Relaxed structures: Pm-3m RbCaF3(100) on I-4 ZnIn2Te4(100)

4 cells of RbCaF3(100) on 1 of ZnIn2Te4(100), with [011] along [010]; the film is strained by −1.3% and −2.0% in the plane and +0.8% along its normal. The learned potential PET-MAD placed the film on the substrate, for up to three pairs of terminations. DFT then relaxed up to 6 Å on each side of the interface, with the rest of the substrate held and the rest of the film rigid, and the same atoms of each slab alone.

The interface (20 Ca, 60 F, 16 In, 20 Rb, 32 Te and 8 Zn atoms), relaxed in r2SCAN+rVV10:
156
Lattice="6.1529 0 0 0 12.3832 0 0 0 61.44" pbc="T T F"
Te 1.627 7.568 6.833
Te 4.676 10.902 6.767
In 0.036 9.179 8.337
Zn 2.68 6.663 8.926
In 3.502 11.873 8.98
Te 1.449 4.566 9.915
Te 4.843 1.67 10.045
Te 4.487 7.923 10.275
Te 1.483 10.669 10.371
Zn 0.001 0.03 11.709
In 3.058 3.113 11.704
In 6.142 6.186 11.708
Te 4.524 10.746 13.01
Te 1.766 7.829 13.147
Te 1.31 1.637 13.328
Te 4.705 4.555 13.465
In 3.076 0 14.776
Zn 3.076 6.192 14.776
In 0 9.287 14.776
Te 1.447 4.555 16.086
Te 4.843 1.637 16.223
Te 4.387 7.829 16.405
Te 1.629 10.746 16.542
Zn 0 0 17.852
In 3.076 3.096 17.852
In 0 6.192 17.852
Te 4.524 10.746 19.163
Te 1.766 7.829 19.3
Te 1.31 1.637 19.481
Te 4.705 4.555 19.618
In 3.076 0 20.929
Zn 3.076 6.192 20.929
In 0 9.287 20.929
Te 1.447 4.555 22.239
Te 4.843 1.637 22.376
Te 4.387 7.829 22.558
Te 1.629 10.746 22.695
Zn 0 0 24.005
In 3.076 3.096 24.005
In 0 6.192 24.005
Te 4.524 10.746 25.316
Te 1.766 7.829 25.453
Te 1.31 1.637 25.634
Te 4.705 4.555 25.771
Zn 3.086 6.234 27.072
In 0.011 9.297 27.075
In 3.075 12.366 27.078
Te 1.644 4.458 28.393
Te 4.723 1.731 28.491
Te 4.401 7.861 28.746
Te 1.622 10.734 28.872
In 5.762 5.654 29.744
Zn 0.365 0.452 29.809
In 3.061 2.986 30.478
Te 1.421 1.357 31.902
Te 4.634 4.695 31.988
F 4.664 1.438 34.481
F 1.43 4.678 34.46
F 4.71 7.566 34.638
F 1.611 7.82 34.584
Ca 6.115 9.252 34.643
F 4.464 10.674 34.562
Ca 3.053 12.343 34.645
Ca 6.146 3.036 34.659
Ca 3.026 6.166 34.652
F 1.388 10.914 34.694
F 4.492 4.513 34.907
F 1.592 1.571 35.049
F 6.101 3.097 36.844
Rb 6.106 6.142 36.812
F 2.949 6.192 36.829
F 6.105 9.236 36.821
Rb 3.043 9.264 36.8
F 3.188 12.269 36.831
Rb 6.132 12.344 36.829
Rb 3.066 3.063 36.897
F 1.511 1.508 39.06
F 4.588 1.508 39.06
Ca 6.126 3.056 39.06
F 1.511 4.604 39.06
F 4.588 4.604 39.06
Ca 3.049 6.152 39.06
F 1.511 7.7 39.06
F 4.588 7.7 39.06
Ca 6.126 9.248 39.06
F 1.511 10.796 39.06
F 4.588 10.796 39.06
Ca 3.049 12.344 39.06
Rb 3.049 3.056 41.297
F 6.126 3.056 41.297
F 3.049 6.152 41.297
Rb 6.126 6.152 41.297
Rb 3.049 9.248 41.297
F 6.126 9.248 41.297
F 3.049 12.344 41.297
Rb 6.126 12.344 41.297
F 1.511 1.508 43.534
F 4.588 1.508 43.534
Ca 6.126 3.056 43.534
F 1.511 4.604 43.534
F 4.588 4.604 43.534
Ca 3.049 6.152 43.534
F 1.511 7.7 43.534
F 4.588 7.7 43.534
Ca 6.126 9.248 43.534
F 1.511 10.796 43.534
F 4.588 10.796 43.534
Ca 3.049 12.344 43.534
Rb 3.049 3.056 45.771
F 6.126 3.056 45.771
F 3.049 6.152 45.771
Rb 6.126 6.152 45.771
Rb 3.049 9.248 45.771
F 6.126 9.248 45.771
F 3.049 12.344 45.771
Rb 6.126 12.344 45.771
F 1.511 1.508 48.009
F 4.588 1.508 48.009
Ca 6.126 3.056 48.009
F 1.511 4.604 48.009
F 4.588 4.604 48.009
Ca 3.049 6.152 48.009
F 1.511 7.7 48.009
F 4.588 7.7 48.009
Ca 6.126 9.248 48.009
F 1.511 10.796 48.009
F 4.588 10.796 48.009
Ca 3.049 12.344 48.009
Rb 3.046 3.054 50.214
F 6.13 3.06 50.237
Rb 6.123 6.15 50.214
F 3.054 6.155 50.237
Rb 3.046 9.245 50.214
F 6.13 9.251 50.237
F 3.053 12.347 50.237
Rb 6.123 12.341 50.214
F 4.587 1.508 52.449
F 1.511 4.604 52.449
F 4.587 7.7 52.449
F 1.511 10.796 52.449
F 1.507 1.504 52.454
Ca 6.124 3.055 52.483
F 4.583 4.6 52.454
Ca 3.048 6.151 52.483
F 1.507 7.696 52.454
Ca 6.124 9.246 52.483
F 4.583 10.791 52.454
Ca 3.048 12.342 52.483
Rb 3.054 3.058 54.514
Rb 6.13 6.154 54.514
Rb 3.054 9.25 54.514
Rb 6.13 12.346 54.514
F 6.133 3.061 54.702
F 3.057 6.157 54.702
F 6.133 9.253 54.702
F 3.057 12.349 54.702

The strained slab of Pm-3m RbCaF3(100) alone (20 Ca, 60 F and 20 Rb atoms), relaxed in r2SCAN+rVV10:
100
Lattice="6.1529 0 0 0 12.3832 0 0 0 33.6" pbc="T T F"
F 4.721 1.375 6.804
F 1.643 1.626 6.809
Ca 6.132 3.05 6.799
F 4.464 4.468 6.778
F 1.39 4.724 6.806
Ca 3.057 6.144 6.799
F 4.721 7.567 6.82
F 1.647 7.819 6.793
Ca 6.134 9.24 6.798
F 4.468 10.661 6.791
F 1.391 10.915 6.793
Ca 3.057 12.336 6.799
Rb 3.059 3.054 8.957
F 6.125 3.057 8.975
F 3.059 6.137 8.976
Rb 6.132 6.144 8.971
Rb 3.061 9.242 8.958
F 6.138 9.246 8.975
F 3.058 12.328 8.975
Rb 6.136 12.335 8.96
F 1.519 1.502 11.208
F 4.596 1.502 11.208
Ca 6.134 3.05 11.208
F 1.519 4.597 11.208
F 4.596 4.597 11.208
Ca 3.057 6.145 11.208
F 1.519 7.693 11.208
F 4.596 7.693 11.208
Ca 6.134 9.241 11.208
F 1.519 10.789 11.208
F 4.596 10.789 11.208
Ca 3.057 12.337 11.208
Rb 3.057 3.05 13.446
F 6.134 3.05 13.446
F 3.057 6.145 13.446
Rb 6.134 6.145 13.446
Rb 3.057 9.241 13.446
F 6.134 9.241 13.446
F 3.057 12.337 13.446
Rb 6.134 12.337 13.446
F 1.519 1.502 15.683
F 4.596 1.502 15.683
Ca 6.134 3.05 15.683
F 1.519 4.597 15.683
F 4.596 4.597 15.683
Ca 3.057 6.145 15.683
F 1.519 7.693 15.683
F 4.596 7.693 15.683
Ca 6.134 9.241 15.683
F 1.519 10.789 15.683
F 4.596 10.789 15.683
Ca 3.057 12.337 15.683
Rb 3.057 3.05 17.92
F 6.134 3.05 17.92
F 3.057 6.145 17.92
Rb 6.134 6.145 17.92
Rb 3.057 9.241 17.92
F 6.134 9.241 17.92
F 3.057 12.337 17.92
Rb 6.134 12.337 17.92
F 1.519 1.502 20.157
F 4.596 1.502 20.157
Ca 6.134 3.05 20.157
F 1.519 4.597 20.157
F 4.596 4.597 20.157
Ca 3.057 6.145 20.157
F 1.519 7.693 20.157
F 4.596 7.693 20.157
Ca 6.134 9.241 20.157
F 1.519 10.789 20.157
F 4.596 10.789 20.157
Ca 3.057 12.337 20.157
Rb 3.054 3.047 22.362
F 6.138 3.053 22.386
F 3.062 6.149 22.386
Rb 6.131 6.143 22.362
Rb 3.054 9.239 22.362
F 6.138 9.244 22.386
F 3.061 12.34 22.386
Rb 6.131 12.334 22.362
F 1.515 1.497 24.602
F 4.595 1.501 24.598
Ca 6.132 3.048 24.631
F 1.519 4.597 24.598
F 4.591 4.593 24.602
Ca 3.056 6.144 24.631
F 1.515 7.689 24.602
F 4.595 7.693 24.598
Ca 6.132 9.239 24.631
F 1.519 10.789 24.598
F 4.591 10.785 24.602
Ca 3.056 12.335 24.631
Rb 3.062 3.051 26.663
Rb 6.138 6.147 26.663
Rb 3.062 9.243 26.663
Rb 6.138 12.339 26.663
F 6.141 3.054 26.85
F 3.065 6.15 26.85
F 6.141 9.246 26.85
F 3.065 12.342 26.85

The interface (20 Ca, 60 F, 16 In, 20 Rb, 32 Te and 8 Zn atoms), relaxed in r2SCAN+rVV10:
156
Lattice="6.1529 0 0 0 12.3832 0 0 0 61.44" pbc="T T F"
Te 4.676 10.902 6.707
Te 1.627 7.568 6.773
In 0.036 9.179 8.277
Zn 2.68 6.663 8.866
In 3.502 11.873 8.921
Te 1.449 4.566 9.855
Te 4.843 1.67 9.985
Te 4.487 7.923 10.216
Te 1.483 10.669 10.312
Zn 0.001 0.03 11.649
In 3.058 3.113 11.644
In 6.142 6.186 11.648
Te 4.524 10.746 12.95
Te 1.766 7.829 13.087
Te 1.31 1.637 13.269
Te 4.705 4.555 13.406
In 3.076 0 14.716
Zn 3.076 6.192 14.716
In 0 9.287 14.716
Te 1.447 4.555 16.027
Te 4.843 1.637 16.164
Te 4.387 7.829 16.345
Te 1.629 10.746 16.482
Zn 0 0 17.793
In 3.076 3.096 17.793
In 0 6.192 17.793
Te 4.524 10.746 19.103
Te 1.766 7.829 19.24
Te 1.31 1.637 19.422
Te 4.705 4.555 19.559
In 3.076 0 20.869
Zn 3.076 6.192 20.869
In 0 9.287 20.869
Te 1.447 4.555 22.18
Te 4.843 1.637 22.317
Te 4.387 7.829 22.498
Te 1.629 10.746 22.635
Zn 0 0 23.946
In 3.076 3.096 23.946
In 0 6.192 23.946
Te 4.524 10.746 25.256
Te 1.766 7.829 25.393
Te 1.31 1.637 25.575
Te 4.705 4.555 25.712
Zn 3.081 6.231 27.022
In 0.008 9.291 27.023
In 3.08 12.369 27.019
Te 4.724 1.741 28.437
Te 1.6 4.486 28.354
Te 4.402 7.85 28.695
Te 1.614 10.75 28.816
Zn 0.36 0.466 29.778
In 5.718 5.634 29.777
In 2.992 2.947 30.389
Te 1.404 1.335 31.897
Te 4.516 4.643 31.978
F 3.588 3.604 34.599
F 0.54 6.856 34.633
F 0.479 0.433 34.664
Rb 3.749 0.518 34.726
Rb 0.571 9.888 34.725
F 3.683 9.855 34.662
Rb 0.651 3.722 34.764
Rb 3.568 6.947 34.76
Ca 3.649 3.672 36.833
F 2.366 5.49 36.834
Ca 0.552 6.782 36.847
Ca 0.58 0.569 36.869
F 4.924 1.858 36.899
F 1.834 2.398 36.903
F 5.457 4.949 36.876
F 1.833 8.598 36.88
Ca 3.65 9.88 36.878
F 5.485 11.117 36.939
F 2.417 11.716 36.893
F 4.888 8.041 36.953
F 0.572 0.576 39.107
F 3.638 3.691 39.088
F 0.585 6.754 39.096
F 3.619 9.873 39.111
Rb 3.645 0.586 39.161
Rb 0.561 3.675 39.15
Rb 3.627 6.752 39.159
Rb 0.568 9.854 39.173
Ca 0.563 0.575 41.33
F 2.102 2.123 41.33
F 5.178 2.123 41.33
Ca 3.64 3.671 41.33
F 2.102 5.219 41.33
F 5.178 5.219 41.33
Ca 0.563 6.767 41.33
F 2.102 8.315 41.33
F 5.178 8.315 41.33
Ca 3.64 9.863 41.33
F 2.102 11.411 41.33
F 5.178 11.411 41.33
F 0.563 0.575 43.567
Rb 3.64 0.575 43.567
Rb 0.563 3.671 43.567
F 3.64 3.671 43.567
F 0.563 6.767 43.567
Rb 3.64 6.767 43.567
Rb 0.563 9.863 43.567
F 3.64 9.863 43.567
Ca 0.563 0.575 45.804
F 2.102 2.123 45.804
F 5.178 2.123 45.804
Ca 3.64 3.671 45.804
F 2.102 5.219 45.804
F 5.178 5.219 45.804
Ca 0.563 6.767 45.804
F 2.102 8.315 45.804
F 5.178 8.315 45.804
Ca 3.64 9.863 45.804
F 2.102 11.411 45.804
F 5.178 11.411 45.804
F 0.563 0.575 48.041
Rb 3.64 0.575 48.041
Rb 0.563 3.671 48.041
F 3.64 3.671 48.041
F 0.563 6.767 48.041
Rb 3.64 6.767 48.041
Rb 0.563 9.863 48.041
F 3.64 9.863 48.041
Ca 0.563 0.575 50.279
F 2.102 2.123 50.279
F 5.178 2.123 50.279
Ca 3.64 3.671 50.279
F 2.102 5.219 50.279
F 5.178 5.219 50.279
Ca 0.563 6.767 50.279
F 2.102 8.315 50.279
F 5.178 8.315 50.279
Ca 3.64 9.863 50.279
F 2.102 11.411 50.279
F 5.178 11.411 50.279
F 0.567 0.577 52.514
Rb 3.64 0.577 52.533
Rb 0.564 3.673 52.533
F 3.643 3.673 52.514
F 0.567 6.769 52.514
Rb 3.64 6.769 52.533
Rb 0.564 9.865 52.533
F 3.643 9.864 52.514
Ca 0.564 0.575 54.688
F 2.1 2.125 54.695
F 5.175 2.119 54.714
Ca 3.641 3.671 54.688
F 2.099 5.215 54.714
F 5.176 5.221 54.695
Ca 0.564 6.766 54.688
F 2.1 8.316 54.695
F 5.175 8.311 54.714
Ca 3.641 9.862 54.688
F 2.099 11.407 54.714
F 5.176 11.412 54.695

The strained slab of Pm-3m RbCaF3(100) alone (20 Ca, 60 F and 20 Rb atoms), relaxed in r2SCAN+rVV10:
100
Lattice="6.1529 0 0 0 12.3832 0 0 0 33.6" pbc="T T F"
F 0.544 0.602 6.77
F 3.624 3.641 6.77
F 0.574 6.778 6.767
F 3.639 9.845 6.767
Rb 3.645 0.594 6.86
Rb 0.579 3.668 6.86
Rb 3.626 6.784 6.862
Rb 0.563 9.861 6.868
Ca 0.558 0.578 8.987
F 4.867 1.819 9.041
F 1.795 2.425 9.035
Ca 3.637 3.67 8.987
F 5.477 4.916 9.01
F 2.4 5.518 9.013
Ca 0.56 6.764 8.984
F 4.877 8.017 9.022
F 1.801 8.609 9.027
Ca 3.637 9.863 8.984
F 5.473 11.114 9.019
F 2.392 11.705 9.003
F 0.566 0.566 11.234
F 3.638 3.684 11.234
F 0.559 6.76 11.232
F 3.633 9.868 11.232
Rb 3.629 0.572 11.303
Rb 0.553 3.673 11.305
Rb 3.63 6.766 11.303
Rb 0.559 9.866 11.303
Ca 0.557 0.574 13.465
F 2.095 2.122 13.465
F 5.172 2.122 13.465
Ca 3.634 3.67 13.465
F 2.095 5.218 13.465
F 5.172 5.218 13.465
Ca 0.557 6.766 13.465
F 2.095 8.314 13.465
F 5.172 8.314 13.465
Ca 3.634 9.862 13.465
F 2.095 11.41 13.465
F 5.172 11.41 13.465
F 0.557 0.574 15.703
Rb 3.634 0.574 15.703
Rb 0.557 3.67 15.703
F 3.634 3.67 15.703
F 0.557 6.766 15.703
Rb 3.634 6.766 15.703
Rb 0.557 9.862 15.703
F 3.634 9.862 15.703
Ca 0.557 0.574 17.94
F 2.095 2.122 17.94
F 5.172 2.122 17.94
Ca 3.634 3.67 17.94
F 2.095 5.218 17.94
F 5.172 5.218 17.94
Ca 0.557 6.766 17.94
F 2.095 8.314 17.94
F 5.172 8.314 17.94
Ca 3.634 9.862 17.94
F 2.095 11.41 17.94
F 5.172 11.41 17.94
F 0.557 0.574 20.177
Rb 3.634 0.574 20.177
Rb 0.557 3.67 20.177
F 3.634 3.67 20.177
F 0.557 6.766 20.177
Rb 3.634 6.766 20.177
Rb 0.557 9.862 20.177
F 3.634 9.862 20.177
Ca 0.557 0.574 22.414
F 2.095 2.122 22.414
F 5.172 2.122 22.414
Ca 3.634 3.67 22.414
F 2.095 5.218 22.414
F 5.172 5.218 22.414
Ca 0.557 6.766 22.414
F 2.095 8.314 22.414
F 5.172 8.314 22.414
Ca 3.634 9.862 22.414
F 2.095 11.41 22.414
F 5.172 11.41 22.414
F 0.561 0.576 24.649
F 3.637 3.672 24.649
F 0.561 6.768 24.649
F 3.637 9.863 24.649
Rb 3.634 0.576 24.669
Rb 0.558 3.672 24.669
Rb 3.634 6.768 24.669
Rb 0.558 9.864 24.669
Ca 0.558 0.574 26.824
F 2.094 2.124 26.831
F 5.169 2.118 26.849
Ca 3.635 3.669 26.824
F 2.093 5.214 26.849
F 5.17 5.22 26.831
Ca 0.558 6.765 26.824
F 2.094 8.315 26.831
F 5.169 8.31 26.849
Ca 3.635 9.861 26.824
F 2.093 11.406 26.849
F 5.17 11.411 26.831
